Relaxed surfaces of KTa2Te4 (C2/m)

Miller indices refer to the conventional cell with roughly a = 18.2 Å, b = 3.6 Å, c = 6.6 Å, beta = 103.7°. A slab's termination, or an adsorbate's site, needn't be the most stable one. Unless it was free, the lattice is the bulk crystal's, which may come from another functional.

A (20-1) slab (2 K, 4 Ta and 8 Te atoms), relaxed in r2SCAN:
14
Lattice="3.6505 0 0 1.8253 9.8204 0 0 0 25.2231" pbc="T T F"
Te 1.825 0.684 7.612
Te 3.651 6.698 8.16
Ta 1.825 8.714 8.768
K 3.651 3.125 9.409
Ta 3.651 7.546 10.865
Te 1.825 9.619 11.35
Te 1.825 5.4 11.442
Te 3.651 7.415 13.781
Te 3.651 3.196 13.873
Ta 1.825 5.269 14.358
K 1.825 9.691 15.814
Ta 3.651 4.101 16.455
Te 1.825 6.118 17.063
Te 1.825 2.311 17.611

A (20-1) slab with O added as an adsorbate (4 K, 1 O, 8 Ta and 16 Te atoms), relaxed in r2SCAN with the first 14 atoms held:
29
Lattice="7.3011 0 0 1.8253 9.8204 0 0 0 25.2231" pbc="T T F"
Te 1.825 0.684 6.362
Te 5.476 0.684 6.362
Te 3.651 6.698 6.91
Te 7.301 6.698 6.91
Ta 1.825 8.714 7.518
Ta 5.476 8.714 7.518
K 3.651 3.125 8.159
K 7.301 3.125 8.159
Ta 3.651 7.546 9.615
Ta 7.301 7.546 9.615
Te 1.825 9.619 10.1
Te 5.476 9.619 10.1
Te 1.825 5.4 10.192
Te 5.476 5.4 10.192
Te 3.643 7.245 12.43
Te 7.313 7.487 12.547
Te 7.296 3.091 12.693
Te 3.651 3.271 12.792
Ta 1.669 5.253 13.143
Ta 5.643 5.265 13.131
O 3.62 8.763 13.544
K 3.707 0.085 14.571
K 1.823 9.715 14.932
Ta 3.626 4.161 15.345
Ta 7.291 4.167 15.253
Te 1.814 6.208 15.803
Te 5.467 6.217 15.774
Te 1.821 2.463 16.56
Te 5.474 2.471 16.558
